Relaxed surfaces of NiCaAl4Ge2 (R-3m)

Miller indices refer to the conventional cell with roughly a = 4.1 Å, c = 31.5 Å. A slab's termination, or an adsorbate's site, needn't be the most stable one. Unless it was free, the lattice is the bulk crystal's, which may come from another functional.

A (10-14) slab (16 Al, 4 Ca, 8 Ge and 4 Ni atoms), relaxed in r2SCAN:
32
Lattice="4.0783 0 0 0 11.5082 0 0 0 26.6619" pbc="T T F"
Al 0 2.113 7.847
Ge 2.039 3.51 8.021
Al 2.039 10.319 8.08
Ca 0 5.698 8.404
Ge 2.039 7.906 8.545
Ni 0 11.454 8.721
Al 2.039 1.121 9.388
Al 0 9.132 9.548
Al 2.039 3.618 10.661
Al 0 0.215 11.097
Ge 0 4.978 11.323
Ca 2.039 7.203 11.604
Ni 2.039 1.428 11.785
Ge 0 9.354 12.118
Al 0 2.631 12.455
Al 2.039 10.708 12.794
Al 0 5.136 13.868
Al 2.039 1.705 14.207
Ge 2.039 6.491 14.544
Ni 0 2.908 14.877
Ca 0 8.641 15.058
Ge 2.039 10.866 15.339
Al 2.039 4.121 15.565
Al 0 0.718 16.001
Al 2.039 6.712 17.114
Al 0 3.215 17.274
Ni 2.039 4.391 17.941
Ge 0 7.939 18.116
Ca 2.039 10.146 18.258
Ge 0 0.826 18.641
Al 0 5.526 18.582
Al 2.039 2.223 18.814

A (0001) slab (8 Al, 2 Ca, 4 Ge and 2 Ni atoms), relaxed in r2SCAN:
16
Lattice="4.0783 0 0 0 7.0639 0 0 0 25.5206" pbc="T T F"
Ca 0 7.048 7.882
Ge 2.039 5.78 9.347
Ge 0 2.39 9.354
Al 2.039 1.153 10.346
Al 0 4.686 10.366
Al 0 2.345 11.976
Al 2.039 5.884 12.003
Ni 2.039 1.177 12.76
Ni 0 4.709 12.76
Al 0 0.01 13.544
Al 2.039 3.535 13.517
Al 2.039 1.201 15.175
Al 0 4.733 15.155
Ge 2.039 3.638 16.174
Ge 0 7.029 16.167
Ca 0 2.37 17.638

A (10-17) slab (16 Al, 4 Ca, 8 Ge and 4 Ni atoms), relaxed in r2SCAN with the first 11 atoms held:
32
Lattice="4.0783 0 0 -2.0392 13.3484 0 0 0 26.3333" pbc="T T F"
Al 0 0.862 11.316
Ni 2.039 2.181 11.777
Al 0 3.5 12.239
Ge 2.039 12.161 12.925
Al 0 6.258 13.067
Ca 0 9.945 13.167
Al 2.039 0.283 13.266
Ge 2.039 7.73 13.409
Al 2.039 3.042 14.094
Ni 0 4.361 14.556
Al 2.039 5.68 15.017
Ge 2.039 3.36 7.732
Al 0 2.023 7.859
Al 0 12.035 8.832
Ni 2.039 13.327 9.117
Al 2.039 1.296 9.504
Ge 0 9.848 9.933
Al 2.039 4.057 10.213
Ca 2.039 7.679 10.378
Al 2.039 11.261 10.544
Ge 0 5.504 10.583
Ge 2.039 0.979 15.744
Al 2.039 8.537 15.844
Ca 2.039 12.103 15.868
Al 0 2.491 16.119
Ge 0 10.016 16.448
Al 0 5.247 16.813
Ni 2.039 6.514 17.245
Al 0 7.802 17.553
Ca 2.039 1.187 18.605
Al 2.039 4.607 18.565
Ge 0 3.165 18.727

A (10-11) slab (24 Al, 6 Ca, 12 Ge and 6 Ni atoms), relaxed in r2SCAN:
48
Lattice="8.1567 0 0 -2.0392 10.5664 0 0 0 25.5499" pbc="T T F"
Ca 2.048 5.351 7.566
Ge -0.04 7.197 8.235
Ge 4.126 7.196 8.25
Al -0.029 9.621 8.502
Al 4.109 9.619 8.511
Al 4.091 2.229 9.113
Al -0.012 2.256 9.222
Ni 2.037 10.491 9.407
Ni 6.12 10.513 9.484
Al 2.037 8.049 9.618
Al 6.124 8.056 9.62
Ge 2.059 3.51 9.847
Ge 6.097 3.512 9.833
Al 2.053 0.851 10.427
Al 6.104 0.863 10.422
Ca -0.024 5.533 10.896
Ca 4.102 5.546 10.902
Al 2.044 9.985 11.745
Al 6.113 9.987 11.792
Ge 2.038 7.405 12.109
Ge 6.119 7.408 12.115
Al 2.034 2.835 12.429
Al 6.122 2.857 12.401
Ni 2.039 0.394 12.775
Ni 6.118 0.394 12.775
Al 0.005 8.518 13.121
Al 4.074 8.497 13.149
Ge 0.001 3.948 13.441
Ge 4.077 3.945 13.435
Al -0.005 1.369 13.805
Al 4.083 1.366 13.758
Ca 6.094 5.807 14.648
Ca 2.063 5.821 14.654
Al -0.014 10.503 15.123
Al 4.092 10.491 15.128
Ge -0.02 7.844 15.703
Ge 4.099 7.841 15.716
Al 0.003 3.304 15.932
Al 4.071 3.297 15.93
Ni 4.075 0.84 16.066
Ni 0.002 0.862 16.143
Al 2.051 9.097 16.327
Al 6.105 9.124 16.437
Al 2.068 1.733 17.048
Al 6.087 1.735 17.039
Ge 2.08 4.156 17.315
Ge 6.07 4.157 17.3
Ca -0.009 6.002 17.984
